Relaxed point defects in LiAlSi2As4 (Pmn21)

Each is one defect in a periodic cell, named by the atoms that it adds and removes. Nearby atoms may have rearranged, and its site needn't be the most stable one. Unless it was free, the lattice is the bulk crystal's, which may come from another functional.

Li in place of one As atom (Al6As23Li7Si12, charge -2), loosely relaxed in r2SCAN:
48
Lattice="0 6.9363 -6.4899 7.7128 0 -6.4899 -7.7128 -6.9363 -6.4899" pbc="T T T"
As -0.01 1.183 -16.937
Al -0.011 -1.219 -16.247
Si 1.904 2.475 -16.248
As 1.833 2.775 -13.899
As -0.06 -1.199 -13.786
As -3.862 -1.141 -13.674
Si 1.859 -2.345 -13.023
Li 0.057 1.159 -13.031
Al -3.841 1.325 -12.974
Al 3.703 1.451 -12.982
Si 5.83 4.505 -12.995
Li 0 -5.864 -12.942
Si -1.932 -2.329 -12.913
Li 0.047 3.545 -11.985
As 1.981 -2.339 -10.684
As 1.966 4.584 -10.701
As -5.726 -2.376 -10.576
As 5.734 4.577 -10.617
As -3.808 -5.665 -10.471
As -1.813 -2.282 -10.505
As -3.865 1.281 -10.502
As 3.813 1.318 -10.502
As 0.031 1.192 -10.423
Si -5.813 -4.565 -9.755
Li 3.87 -1.056 -9.779
Si -1.905 -4.459 -9.676
Li -3.817 -1.09 -9.711
Si 5.774 2.41 -9.722
Si -1.937 2.455 -9.726
Li 3.803 5.812 -9.689
Si 1.923 2.513 -9.615
Al 0.198 -1.201 -9.351
As -5.851 -4.547 -7.372
As -1.908 -4.313 -7.299
As 4.069 -1.057 -7.316
As -1.852 2.285 -7.322
As 5.853 2.439 -7.325
As 0.051 5.638 -7.252
As -4.088 -0.965 -7.241
As 1.839 2.209 -7.214
Si 1.777 -1.765 -6.95
Si -1.951 -1.935 -6.683
Li -0.055 0.277 -6.673
Al 3.943 1.237 -6.461
Si 1.944 4.464 -6.456
As -1.96 -2.321 -4.173
As -0.039 1.127 -4.036
Al 0.043 -1.258 -3.239

Li in place of one As atom (Al6As23Li7Si12, charge -4), loosely relaxed in r2SCAN:
48
Lattice="0 6.9363 -6.4899 7.7128 0 -6.4899 -7.7128 -6.9363 -6.4899" pbc="T T T"
As 0.01 1.16 -16.967
Al 0.015 -1.216 -16.223
Si 1.905 2.491 -16.237
As 1.824 2.786 -13.88
As -0.063 -1.202 -13.762
As -3.862 -1.076 -13.679
Li 0.013 -5.865 -12.974
Si -1.966 -2.352 -12.961
Si 1.89 -2.321 -12.979
Li -0.001 1.185 -12.96
Al -3.773 1.429 -12.932
Al 3.651 1.429 -12.928
Si 5.808 4.47 -12.942
Li 0.036 3.681 -12.103
As 1.976 4.52 -10.685
As -5.713 -2.38 -10.574
As -1.854 -2.316 -10.584
As 1.896 -2.279 -10.619
As 5.768 4.544 -10.578
As -3.807 -5.721 -10.464
As 3.799 1.233 -10.476
As -3.837 1.312 -10.468
As 0.01 1.129 -10.335
Li 3.945 -1.154 -9.826
Li -3.809 -1.065 -9.778
Si -5.807 -4.589 -9.75
Si -1.902 -4.475 -9.713
Si 5.796 2.333 -9.748
Li 3.801 5.768 -9.691
Si -1.909 2.49 -9.615
Si 1.917 2.453 -9.582
Al 0.025 -1.216 -9.239
As -5.817 -4.521 -7.354
As -1.89 -4.153 -7.363
As -4.167 -0.889 -7.355
As 5.838 2.44 -7.352
As 4.09 -1.06 -7.349
As -1.888 2.231 -7.196
As 1.855 2.215 -7.175
As 0.031 5.594 -7.24
Si -1.88 -1.684 -7.027
Si 1.787 -1.738 -7.038
Li -0.04 0.345 -6.526
Si 1.962 4.473 -6.451
Al 3.95 1.218 -6.441
As -1.908 -2.395 -4.281
As 0.016 1.035 -4.005
Al 0.021 -1.35 -3.245

Li in place of one As atom (Al6As23Li7Si12, charge +1, atomic moments summing to 0.5 μB), loosely relaxed in r2SCAN:
48
Lattice="0 6.9363 -6.4899 7.7128 0 -6.4899 -7.7128 -6.9363 -6.4899" pbc="T T T"
As -0.079 1.127 -16.685
Al -0.018 -1.326 -16.252
As -0.002 -1.257 -13.795
As -3.827 -1.205 -13.76
Si -1.921 -2.428 -12.981
Si 2.001 -2.279 -13.04
Al -3.716 1.163 -13.007
Si 5.835 4.562 -12.974
Li 0.136 1.094 -12.9
Al 3.594 1.622 -12.879
Li 0.063 -5.806 -12.789
Si 2.12 4.211 -12.814
Si 1.856 -4.668 -10.922
As 1.991 -2.364 -10.666
As -5.721 -2.347 -10.608
As -1.966 -2.341 -10.609
As 5.72 4.525 -10.596
As -3.9 -5.682 -10.46
As -3.775 1.191 -10.537
As 1.973 4.548 -10.481
As 0.017 1.198 -10.415
As 3.801 1.232 -10.44
Al 0.016 -1.204 -9.759
Si -5.835 -4.512 -9.723
Si -2.021 -4.486 -9.727
Li -3.861 -1.113 -9.689
Si -1.94 2.449 -9.738
Si 5.767 2.366 -9.693
Li 3.882 5.843 -9.729
Li 3.825 -1.132 -9.62
Si 1.915 2.404 -9.581
Li 0.655 -3.826 -8.437
As -2.008 2.4 -7.357
As -5.721 -4.538 -7.281
As -1.799 -4.469 -7.346
As 0.199 -1.432 -7.266
As 5.832 2.301 -7.303
As 3.845 -1.234 -7.155
As -3.885 -0.917 -7.24
As 1.816 2.332 -7.23
As 0.033 5.742 -7.239
Si -1.942 -2.26 -6.471
Li -0.133 0.991 -6.488
Si 1.949 4.547 -6.48
Al 3.818 1.191 -6.435
As -1.99 -2.312 -4.097
As -0.024 1.163 -3.977
Al -0.006 -1.203 -3.221

Li in place of one As atom (Al6As23Li7Si12, charge +3, atomic moments summing to 0.5 μB), loosely relaxed in r2SCAN:
48
Lattice="0 6.9363 -6.4899 7.7128 0 -6.4899 -7.7128 -6.9363 -6.4899" pbc="T T T"
Al -0.013 -1.938 -16.18
As 2.216 2.596 -14.235
As -0.012 -1.285 -13.867
As -3.886 -1.18 -13.624
Li 0.225 1.138 -13.165
Si -1.963 -2.469 -13.071
Si 2.009 -2.373 -13.132
Al 3.903 1.185 -13.089
Al -3.802 1.213 -12.989
Si 5.759 4.489 -13.036
Li -0.084 -5.738 -12.69
As -1.433 -2.965 -10.814
As 1.991 -1.949 -10.8
As 5.597 4.515 -10.66
As -5.654 -2.573 -10.641
As 0.044 1.008 -10.625
As 3.771 1.234 -10.63
As 1.737 4.516 -10.599
As -4.04 -5.822 -10.481
As -3.851 1.215 -10.539
Li -3.537 -1.308 -10.006
Si 3.232 -3.596 -9.807
Si 1.865 2.322 -9.787
Si 5.636 2.336 -9.77
Si -5.991 -4.758 -9.698
Al -0.077 -1.255 -9.692
Si -1.805 2.109 -9.741
Li 3.961 -0.941 -9.643
Li 3.703 5.713 -9.613
Si -3.094 -3.93 -9.47
Li 0.104 -4.339 -9.239
As -1.89 -4.594 -7.506
As -3.773 -1.187 -7.428
As -1.789 2.276 -7.363
As 1.839 2.309 -7.43
As 5.777 2.301 -7.416
As -5.855 -4.636 -7.284
As -0.064 -1.287 -7.222
As 3.826 -1.142 -7.19
As -0.025 5.743 -7.141
Si -1.994 -2.469 -6.469
Si 1.914 -2.372 -6.478
Al 3.795 1.245 -6.474
Si 1.903 4.453 -6.537
Li 0.07 1.027 -6.43
As -2.078 -2.64 -4.012
As -0.206 1.08 -4.01
Al -0.172 -1.218 -3.125

Li in place of one As atom (Al6As23Li7Si12, charge -1, atomic moments summing to 0.4 μB), loosely relaxed in r2SCAN:
48
Lattice="0 6.9363 -6.4899 7.7128 0 -6.4899 -7.7128 -6.9363 -6.4899" pbc="T T T"
As 0.001 1.187 -16.923
Al 0.005 -1.217 -16.239
Si 1.89 2.485 -16.188
As -0.053 -1.219 -13.775
As 1.862 2.663 -13.818
As -3.845 -1.1 -13.69
Si -1.943 -2.341 -12.963
Li 0.014 1.119 -13.037
Al -3.829 1.354 -12.961
Al 3.766 1.387 -12.988
Si 5.892 4.502 -12.977
Li 0.012 -5.85 -12.922
Si 1.842 -2.341 -12.943
Li -0.006 3.459 -11.967
As 1.959 4.617 -10.682
As -5.725 -2.359 -10.604
As -1.941 -2.327 -10.57
As 1.906 -2.287 -10.552
As 5.746 4.584 -10.611
As -3.834 -5.665 -10.493
As -3.876 1.326 -10.485
As 3.853 1.295 -10.517
As -0.007 1.179 -10.429
Si -5.801 -4.53 -9.741
Si -1.919 -4.487 -9.701
Li -3.864 -1.052 -9.708
Li 3.877 -1.067 -9.734
Si 5.802 2.413 -9.746
Si -1.947 2.493 -9.718
Si 1.939 2.469 -9.705
Li 3.827 5.836 -9.694
Al -0.044 -1.211 -9.41
As 5.871 2.424 -7.354
As -5.846 -4.535 -7.342
As -1.898 -4.306 -7.331
As 4.097 -1.092 -7.258
As -1.814 2.288 -7.32
As 1.862 2.283 -7.303
As 0.071 5.669 -7.271
As -4.108 -0.994 -7.235
Si -1.956 -1.927 -6.77
Si 1.945 -1.935 -6.712
Li 0.005 0.348 -6.737
Al 3.941 1.252 -6.495
Si 1.971 4.512 -6.489
As -1.963 -2.294 -4.225
As 0.003 1.152 -4.062
Al 0.001 -1.215 -3.256

Li in place of one As atom (Al6As23Li7Si12, charge -3, atomic moments summing to 0.4 μB), loosely relaxed in r2SCAN:
48
Lattice="0 6.9363 -6.4899 7.7128 0 -6.4899 -7.7128 -6.9363 -6.4899" pbc="T T T"
As -0.008 1.178 -16.939
Al -0.001 -1.215 -16.247
Si 1.906 2.477 -16.245
As 1.827 2.78 -13.893
As -0.068 -1.204 -13.787
As -3.863 -1.129 -13.677
Si 1.855 -2.338 -13.006
Li 0.037 1.163 -13.018
Al -3.826 1.345 -12.962
Al 3.673 1.433 -12.96
Si 5.823 4.491 -12.979
Li -0.007 -5.863 -12.945
Si -1.943 -2.34 -12.917
Li 0.056 3.554 -11.998
As 1.965 -2.319 -10.662
As 1.975 4.573 -10.707
As -5.717 -2.369 -10.583
As 5.749 4.563 -10.607
As -3.807 -5.678 -10.469
As -1.807 -2.275 -10.511
As -3.858 1.281 -10.495
As 3.805 1.281 -10.497
As 0.038 1.178 -10.404
Si -5.809 -4.567 -9.751
Li 3.908 -1.088 -9.798
Si -1.907 -4.45 -9.678
Li -3.81 -1.084 -9.732
Si 5.782 2.376 -9.736
Si -1.93 2.463 -9.688
Li 3.809 5.804 -9.694
Si 1.931 2.501 -9.605
Al 0.169 -1.192 -9.307
As -5.848 -4.538 -7.359
As -1.908 -4.258 -7.302
As 4.078 -1.061 -7.33
As -4.128 -0.949 -7.279
As -1.875 2.26 -7.266
As 5.84 2.445 -7.332
As 0.038 5.625 -7.264
As 1.839 2.204 -7.195
Si 1.78 -1.752 -6.978
Si -1.94 -1.848 -6.755
Li -0.064 0.302 -6.643
Al 3.944 1.227 -6.453
Si 1.938 4.466 -6.464
As -1.932 -2.335 -4.234
As -0.008 1.098 -4.044
Al 0.042 -1.272 -3.258

Li in place of one Al atom (Al5As24Li7Si12, charge -2), relaxed in r2SCAN:
48
Lattice="0 6.9363 -6.4899 7.7128 0 -6.4899 -7.7128 -6.9363 -6.4899" pbc="T T T"
As 0.002 1.1 -16.943
Si 1.941 2.393 -16.258
Al 0.012 -1.259 -16.21
As 1.861 2.366 -13.858
As 0.004 -1.303 -13.757
As -3.839 -1.169 -13.709
Al -3.82 1.22 -12.965
Al 3.825 1.227 -13.004
Si 5.763 4.547 -12.988
Li 0.009 -5.846 -12.934
Si -1.926 -2.46 -12.938
Si 1.967 -2.45 -12.946
Li 0.006 1.07 -12.915
As -5.711 -2.372 -10.59
As -1.861 -2.434 -10.625
As 1.891 -2.434 -10.639
As 2.007 4.643 -10.602
As 5.75 4.552 -10.607
As -3.862 -5.731 -10.516
As -3.802 1.217 -10.491
As 3.796 1.275 -10.522
As -0.01 1.273 -10.444
Si -1.932 -4.54 -9.753
Li 0.012 -1.124 -9.778
Si -1.903 2.471 -9.753
Si -5.786 -4.557 -9.736
Li -3.742 -1.171 -9.74
Li 3.708 -1.101 -9.744
Si 5.756 2.378 -9.748
Si 1.862 2.48 -9.749
Li 3.891 5.828 -9.681
As -5.807 -4.612 -7.361
As -1.873 -4.561 -7.351
As 5.812 2.321 -7.373
As -1.909 2.378 -7.356
As 1.875 2.387 -7.35
As -0.008 -1.248 -7.305
As 3.825 -1.163 -7.251
As -0.01 5.691 -7.286
As -3.859 -1.167 -7.25
Si -1.888 -2.356 -6.483
Si 1.875 -2.372 -6.495
Li -0.004 1.075 -6.492
Al 3.833 1.213 -6.502
Si 1.943 4.553 -6.482
As -2.037 -2.279 -4.102
As -0.012 1.171 -4.003
Al -0.012 -1.22 -3.285

Li in place of one Al atom (Al5As24Li7Si12, charge -1, atomic moments summing to 0.5 μB), relaxed in r2SCAN:
48
Lattice="0 6.9363 -6.4899 7.7128 0 -6.4899 -7.7128 -6.9363 -6.4899" pbc="T T T"
As 0.02 1.04 -16.94
Al 0.065 -1.314 -16.235
Si 1.906 2.345 -16.212
As 0.012 -1.309 -13.784
As 1.847 2.365 -13.826
As -3.82 -1.184 -13.677
Si -1.896 -2.493 -12.997
Si 1.945 -2.483 -13.015
Al -3.814 1.209 -12.959
Al 3.819 1.221 -12.999
Si 5.757 4.54 -12.992
Li 0.006 -5.862 -12.93
Li 0.012 1.042 -12.929
As -1.572 -2.507 -10.664
As 1.584 -2.492 -10.688
As -5.615 -2.378 -10.59
As 5.773 4.552 -10.613
As 1.994 4.699 -10.579
As -3.829 -5.716 -10.532
As -3.814 1.273 -10.486
As 3.771 1.286 -10.52
As -0.034 1.399 -10.504
Li -3.562 -1.155 -9.776
Li 3.5 -1.1 -9.756
Si 5.76 2.371 -9.77
Si -5.771 -4.567 -9.745
Si -1.882 -4.608 -9.717
Si -1.926 2.533 -9.732
Si 1.86 2.531 -9.749
Li 3.922 5.841 -9.661
Li 0.005 -0.862 -9.631
As -5.804 -4.656 -7.375
As 5.82 2.289 -7.398
As -1.914 2.369 -7.352
As 1.874 2.375 -7.361
As -1.859 -4.582 -7.321
As -3.859 -1.189 -7.251
As 3.812 -1.172 -7.261
As -0.014 5.68 -7.277
As -0.019 -1.26 -7.243
Si -1.903 -2.371 -6.456
Si 1.88 -2.369 -6.464
Li -0.006 1.079 -6.504
Al 3.835 1.204 -6.523
Si 1.949 4.534 -6.486
As -2.137 -2.224 -4.082
As -0.007 1.176 -4.024
Al -0.058 -1.202 -3.28

Li in place of one Si atom (Al6As24Li7Si11, charge -3), relaxed in r2SCAN:
48
Lattice="0 6.9363 -6.4899 7.7128 0 -6.4899 -7.7128 -6.9363 -6.4899" pbc="T T T"
As -0.285 1.025 -17.069
Li 1.811 2.266 -16.352
Al -0.165 -1.205 -16.268
As 1.93 2.361 -13.851
As -0.034 -1.209 -13.806
As -3.857 -1.145 -13.73
Li 0.073 -5.829 -12.976
Si -1.917 -2.383 -12.965
Al 3.833 1.276 -12.958
Si 5.788 4.515 -12.981
Si 1.944 -2.279 -12.935
Li 0.08 1.138 -12.9
Al -3.759 1.271 -12.935
As 1.945 -2.361 -10.663
As -1.991 -2.374 -10.593
As -5.828 -2.305 -10.585
As -3.708 1.24 -10.555
As 5.682 4.45 -10.608
As 2.012 4.576 -10.563
As -3.951 -5.619 -10.465
As 3.859 1.16 -10.463
As 0.042 1.197 -10.428
Si -1.95 -4.577 -9.759
Al 0.058 -1.234 -9.806
Li -3.862 -1.053 -9.767
Si -1.91 2.383 -9.78
Si -5.85 -4.472 -9.681
Li 3.786 -1.186 -9.687
Si 5.756 2.317 -9.703
Si 1.96 2.388 -9.699
Li 3.89 5.879 -9.727
As -1.827 -4.546 -7.385
As -1.869 2.362 -7.368
As -5.759 -4.486 -7.312
As 0.051 -1.254 -7.289
As -3.823 -1.094 -7.278
As 1.93 2.358 -7.306
As 5.853 2.355 -7.324
As 0.014 5.676 -7.277
As 3.862 -1.164 -7.185
Si 1.945 -2.5 -6.461
Si -1.913 -2.358 -6.523
Si 1.954 4.552 -6.476
Li 0.018 1.092 -6.44
Al 3.895 1.211 -6.426
As -1.964 -2.347 -4.126
As -0.008 1.151 -3.938
Al 0.016 -1.253 -3.257

Li in place of one Si atom (Al6As24Li7Si11, charge -2, atomic moments summing to 0.5 μB), relaxed in r2SCAN:
48
Lattice="0 6.9363 -6.4899 7.7128 0 -6.4899 -7.7128 -6.9363 -6.4899" pbc="T T T"
As -0.283 1.028 -17.09
Li 1.825 2.241 -16.407
Al -0.145 -1.214 -16.278
As 1.988 2.419 -13.92
As -0.034 -1.227 -13.816
As -3.866 -1.151 -13.729
Li 0.071 -5.837 -12.997
Si -1.927 -2.386 -12.97
Si 5.783 4.51 -12.975
Si 1.919 -2.315 -12.948
Li 0.109 1.114 -12.939
Al -3.748 1.248 -12.921
Al 3.822 1.239 -12.927
As 1.934 -2.344 -10.66
As -1.977 -2.371 -10.597
As -5.813 -2.311 -10.584
As 5.68 4.458 -10.605
As 2.009 4.584 -10.554
As -3.935 -5.622 -10.461
As -3.692 1.207 -10.533
As 0.055 1.218 -10.454
As 3.852 1.17 -10.448
Si -1.939 -4.567 -9.755
Al 0.045 -1.197 -9.797
Si -1.909 2.39 -9.778
Si -5.84 -4.477 -9.682
Li 3.797 -1.185 -9.671
Li -3.857 -1.083 -9.745
Si 5.763 2.325 -9.702
Si 1.959 2.401 -9.686
Li 3.894 5.882 -9.724
As -1.805 -4.541 -7.374
As -1.9 2.355 -7.373
As -5.743 -4.515 -7.314
As 0.027 -1.229 -7.282
As -3.849 -1.115 -7.26
As 1.912 2.36 -7.301
As 5.848 2.353 -7.325
As 0.002 5.669 -7.276
As 3.86 -1.16 -7.195
Si -1.923 -2.356 -6.509
Si 1.942 4.551 -6.471
Si 1.93 -2.444 -6.445
Li -0.003 1.107 -6.425
Al 3.885 1.222 -6.425
As -1.969 -2.344 -4.119
As -0.005 1.152 -3.934
Al 0.009 -1.246 -3.249

Al in place of one As atom (Al7As23Li6Si12, charge -2), loosely relaxed in r2SCAN:
48
Lattice="0 6.9363 -6.4899 7.7128 0 -6.4899 -7.7128 -6.9363 -6.4899" pbc="T T T"
As 0.061 1.155 -17.011
Al -0.002 -1.197 -16.268
Si 1.997 2.367 -16.21
Al 2.708 2.372 -13.858
As -3.837 -1.181 -13.751
As 0.047 -1.238 -13.8
Al -3.801 1.211 -13.07
Li -0.035 -5.815 -12.975
Si -1.88 -2.379 -12.999
Si 2.004 -2.412 -13.032
Li 0.294 1.144 -13.032
Si 5.711 4.622 -13.037
Al 2.682 0.315 -12.283
As 2.042 -2.373 -10.691
As 5.766 4.593 -10.651
As -5.708 -2.316 -10.602
As -1.905 -2.335 -10.612
As -3.797 1.25 -10.638
As -3.822 -5.628 -10.527
As 0.085 1.176 -10.494
As 2.014 4.627 -10.521
As 3.847 1.225 -10.34
Si -5.784 -4.518 -9.758
Si -1.845 -4.522 -9.762
Al 0.113 -1.223 -9.781
Si -1.939 2.442 -9.764
Si 5.805 2.435 -9.77
Li -3.802 -1.042 -9.748
Li 3.916 5.892 -9.731
Li 3.868 -1.142 -9.649
Si 1.936 2.434 -9.649
As -1.739 -4.662 -7.378
As -5.823 -4.63 -7.392
As 5.789 2.405 -7.375
As -2.472 2.485 -7.409
As -3.771 -1.252 -7.282
As 0.058 -1.28 -7.284
As 1.707 2.391 -7.269
As -0.033 5.728 -7.303
As 3.817 -1.017 -7.173
Li -0.432 1.141 -6.578
Si -1.862 -2.462 -6.543
Al 3.783 1.338 -6.502
Si 1.91 4.594 -6.484
Si 2.023 -2.401 -6.406
As -1.934 -2.327 -4.168
As 0.014 1.193 -4.055
Al 0.023 -1.179 -3.282

Al in place of one As atom (Al7As23Li6Si12, charge -1, atomic moments summing to 0.3 μB), loosely relaxed in r2SCAN:
48
Lattice="0 6.9363 -6.4899 7.7128 0 -6.4899 -7.7128 -6.9363 -6.4899" pbc="T T T"
As 0.025 1.15 -17.029
Al -0.01 -1.211 -16.269
Si 1.964 2.381 -16.285
Al 2.682 2.528 -13.96
As 0.056 -1.23 -13.8
As -3.844 -1.191 -13.748
Si 1.974 -2.463 -13.054
Al -3.77 1.199 -13.081
Li -0.033 -5.831 -12.989
Si -1.881 -2.363 -12.988
Li 0.383 1.136 -12.992
Si 5.712 4.626 -13.01
Al 3.045 0.529 -12.472
As 2.004 -2.386 -10.707
As -5.722 -2.334 -10.6
As -1.929 -2.338 -10.601
As -3.818 1.25 -10.647
As 5.745 4.572 -10.631
As -3.825 -5.632 -10.512
As 0.033 1.189 -10.459
As 2.005 4.613 -10.512
As 3.842 1.187 -10.289
Si -5.795 -4.529 -9.761
Al 0.077 -1.227 -9.766
Li -3.829 -1.043 -9.758
Si -1.964 2.435 -9.767
Si -1.857 -4.523 -9.748
Si 5.804 2.419 -9.74
Li 3.904 5.888 -9.725
Li 3.841 -1.201 -9.622
Si 1.913 2.428 -9.647
As -5.809 -4.662 -7.396
As -1.691 -4.685 -7.367
As 5.808 2.413 -7.356
As -2.497 2.485 -7.413
As -3.785 -1.325 -7.3
As 0.033 -1.253 -7.274
As 1.719 2.375 -7.267
As -0.038 5.713 -7.289
As 3.829 -0.995 -7.15
Li -0.437 1.16 -6.569
Si -1.847 -2.488 -6.527
Al 3.803 1.357 -6.48
Si 1.906 4.576 -6.481
Si 2.005 -2.334 -6.393
As -1.944 -2.339 -4.16
As -0.004 1.176 -4.044
Al 0.013 -1.196 -3.263

Al in place of one Li atom (Al7As24Li5Si12, charge +2), loosely relaxed in r2SCAN:
48
Lattice="0 6.9363 -6.4899 7.7128 0 -6.4899 -7.7128 -6.9363 -6.4899" pbc="T T T"
As 0 1.15 -16.983
Al 0.005 -1.283 -16.261
Si 1.969 2.419 -16.237
As 1.863 2.327 -13.869
As 0.01 -1.278 -13.795
As -3.827 -1.177 -13.736
Al -0.002 -5.779 -12.981
Si -1.901 -2.393 -12.966
Si 1.951 -2.367 -12.959
Al 3.863 1.238 -13.001
Si 5.726 4.58 -12.967
Li 0.008 1.057 -12.936
Al -3.772 1.175 -12.945
As -5.705 -2.369 -10.584
As -1.964 -2.366 -10.61
As 1.975 -2.358 -10.601
As 1.983 4.567 -10.635
As 5.72 4.575 -10.592
As -3.872 -5.712 -10.492
As -3.823 1.238 -10.492
As 0.002 1.164 -10.467
As 3.838 1.244 -10.521
Si -5.815 -4.553 -9.758
Si 5.775 2.379 -9.786
Si -1.971 -4.518 -9.741
Al 0.004 -1.214 -9.733
Li -3.841 -1.096 -9.695
Li 3.861 -1.092 -9.726
Si -1.905 2.413 -9.72
Si 1.911 2.416 -9.742
Li 3.829 5.824 -9.708
As -1.861 -4.583 -7.372
As 5.747 2.329 -7.357
As 1.856 2.421 -7.358
As -5.758 -4.596 -7.335
As -0.011 -1.232 -7.273
As 3.806 -1.156 -7.256
As -1.872 2.409 -7.341
As 0.001 5.737 -7.291
As -3.844 -1.172 -7.238
Si -1.917 -2.403 -6.501
Si 1.903 -2.421 -6.519
Li 0.006 1.11 -6.468
Al 3.76 1.189 -6.461
Si 1.981 4.568 -6.462
As -1.986 -2.373 -4.125
As -0.006 1.161 -3.988
Al -0.002 -1.233 -3.323

Si in place of one Li atom (Al6As24Li5Si13, charge +3), loosely relaxed in r2SCAN:
48
Lattice="0 6.9363 -6.4899 7.7128 0 -6.4899 -7.7128 -6.9363 -6.4899" pbc="T T T"
As 0.002 1.158 -17.027
Al 0.006 -1.306 -16.279
Si 2 2.434 -16.257
As 1.849 2.306 -13.892
As 0.018 -1.287 -13.811
As -3.803 -1.199 -13.742
Si -0.002 -5.78 -12.979
Si -1.876 -2.401 -12.958
Al 3.866 1.241 -13.009
Si 1.948 -2.362 -12.946
Al -3.749 1.132 -12.921
Li -0.015 1.051 -12.932
Si 5.69 4.605 -12.948
As -5.688 -2.372 -10.557
As -1.961 -2.352 -10.612
As 1.973 -2.344 -10.598
As 1.985 4.571 -10.646
As 5.706 4.576 -10.574
As -3.883 -5.726 -10.471
As -3.801 1.236 -10.48
As 0.007 1.172 -10.46
As 3.832 1.243 -10.522
Si -5.834 -4.569 -9.763
Si -2 -4.498 -9.755
Si 1.914 2.428 -9.752
Si 5.779 2.364 -9.805
Al 0.003 -1.201 -9.723
Li -3.833 -1.087 -9.683
Li 3.864 -1.084 -9.731
Si -1.892 2.428 -9.714
Li 3.816 5.817 -9.702
As -1.887 -4.582 -7.39
As 1.882 2.457 -7.365
As -5.775 -4.64 -7.306
As -0.021 -1.23 -7.269
As 3.779 -1.157 -7.265
As 5.761 2.285 -7.337
As -1.862 2.443 -7.336
As 0.006 5.786 -7.28
As -3.84 -1.188 -7.238
Si -1.917 -2.406 -6.498
Si 1.881 -2.436 -6.529
Li 0.023 1.125 -6.5
Al 3.736 1.162 -6.431
Si 2.017 4.586 -6.431
As -1.993 -2.369 -4.123
As -0.009 1.161 -4.015
Al -0.003 -1.221 -3.352

Si in place of one Li atom (Al6As24Li5Si13, charge +2, atomic moments summing to 0.4 μB), loosely relaxed in r2SCAN:
48
Lattice="0 6.9363 -6.4899 7.7128 0 -6.4899 -7.7128 -6.9363 -6.4899" pbc="T T T"
As 0 1.12 -17.04
Al 0.002 -1.314 -16.273
Si 1.979 2.443 -16.281
As 1.844 2.312 -13.905
As 0.004 -1.239 -13.802
As -3.794 -1.205 -13.745
Si -1.862 -2.416 -12.956
Si 1.948 -2.325 -12.957
Al 3.86 1.244 -13.002
Si 5.686 4.569 -12.962
Si 0.081 -5.856 -12.943
Al -3.788 1.131 -12.927
Li -0.039 1.087 -12.935
As -5.693 -2.37 -10.566
As -1.967 -2.332 -10.607
As 1.974 -2.316 -10.601
As 1.983 4.571 -10.637
As 5.707 4.559 -10.58
As -3.891 -5.718 -10.463
As -3.814 1.242 -10.487
As 0.007 1.171 -10.464
As 3.839 1.246 -10.515
Si -5.848 -4.566 -9.767
Si -1.995 -4.491 -9.76
Si 5.797 2.353 -9.787
Al 0 -1.201 -9.717
Li -3.845 -1.078 -9.682
Li 3.867 -1.079 -9.722
Si -1.898 2.417 -9.719
Si 1.915 2.421 -9.745
Li 3.827 5.819 -9.708
As -1.925 -4.566 -7.391
As 1.914 2.457 -7.36
As -5.775 -4.61 -7.312
As -0.02 -1.246 -7.262
As 3.785 -1.155 -7.254
As 5.809 2.239 -7.314
As -1.873 2.406 -7.341
As -0.031 5.766 -7.272
As -3.844 -1.146 -7.233
Si -1.938 -2.398 -6.492
Si 1.892 -2.437 -6.526
Li 0.043 1.117 -6.532
Al 3.767 1.161 -6.419
Si 2.006 4.604 -6.442
As -1.986 -2.364 -4.11
As -0.009 1.154 -4.052
Al -0.001 -1.21 -3.341

Si in place of one Al atom (Al11As48Li12Si25, charge +1), relaxed in r2SCAN:
96
Lattice="7.7128 6.9363 -6.4899 -7.7128 6.9363 -6.4899 0 13.8726 6.4899" pbc="T T T"
As -1.977 11.497 -10.614
As 1.976 11.497 -10.613
As -0.001 15.033 -10.479
Al -0.001 12.627 -9.753
Si -0.001 19.562 -9.748
As -5.839 9.319 -7.355
As -1.887 9.303 -7.369
As 1.886 9.303 -7.369
As 5.837 9.319 -7.354
As -1.88 16.232 -7.354
As 1.879 16.234 -7.354
As -0.002 12.64 -7.28
As -0.002 19.578 -7.343
As -3.859 12.73 -7.224
As 3.855 12.73 -7.225
Li 0.001 8.057 -6.467
Al -3.865 8.182 -6.507
Al 3.863 8.182 -6.507
Si -5.786 11.504 -6.505
Si -1.937 11.478 -6.501
Si 1.935 11.478 -6.5
Si 5.783 11.505 -6.506
Al -3.861 15.111 -6.49
Al 3.86 15.111 -6.491
Si -1.962 18.413 -6.518
Si 1.961 18.415 -6.517
Li 0.001 21.923 -6.472
Li 0.002 14.977 -6.449
As -1.978 4.563 -4.126
As 1.976 4.564 -4.125
As -5.772 11.548 -4.082
As -1.973 11.497 -4.125
As 1.975 11.5 -4.124
As 5.771 11.548 -4.082
As -1.968 18.449 -4.143
As 1.97 18.45 -4.143
As 0.001 8.076 -3.994
As -3.866 8.198 -4.033
As 3.864 8.197 -4.033
As -0.001 15.02 -3.983
As -3.831 15.095 -4.02
As 3.831 15.099 -4.022
As -3.868 22.036 -4.016
As -0.001 21.955 -3.999
As 3.867 22.036 -4.016
Al -0.002 5.693 -3.274
Si -1.911 9.325 -3.251
Si 1.911 9.328 -3.251
Al 0 12.636 -3.251
Si -1.907 16.274 -3.253
Si 1.905 16.275 -3.252
Al 0.001 19.581 -3.259
Si -1.923 23.193 -3.255
Si 1.921 23.194 -3.254
Li -3.859 5.834 -3.222
Li 3.857 5.834 -3.221
Si -5.805 9.325 -3.229
Si 5.802 9.324 -3.23
Li -3.835 12.764 -3.199
Li 3.836 12.771 -3.198
Si -5.773 16.214 -3.23
Si 5.773 16.215 -3.23
Li -3.878 19.671 -3.23
Li 3.878 19.672 -3.23
As -1.888 9.3 -0.878
As 1.887 9.299 -0.878
As -5.825 16.231 -0.864
As 5.825 16.232 -0.864
As -1.879 16.253 -0.878
As 1.879 16.255 -0.878
As -0.002 5.721 -0.792
As -0.002 12.636 -0.775
As -0.003 19.584 -0.789
As -3.838 12.731 -0.731
As 3.836 12.731 -0.73
As -3.863 19.667 -0.747
As 3.859 19.667 -0.748
Li 0 1.114 0.026
Li 0.001 8.052 0.012
Si -1.93 11.467 -0.003
Si 1.929 11.467 -0.002
Li 0.002 14.994 0.028
Al -3.842 15.119 0.003
Al 3.841 15.119 0.004
Si -5.776 18.419 -0.008
Si -1.94 18.429 -0.011
Si 1.936 18.43 -0.011
Si 5.774 18.42 -0.009
As -1.951 11.443 2.371
As 1.952 11.444 2.372
As -0.001 7.995 2.492
As -0.002 15.014 2.506
Al 0 12.622 3.236
Si -1.913 16.266 3.246
Si 1.911 16.266 3.246
As -0.002 12.637 5.705
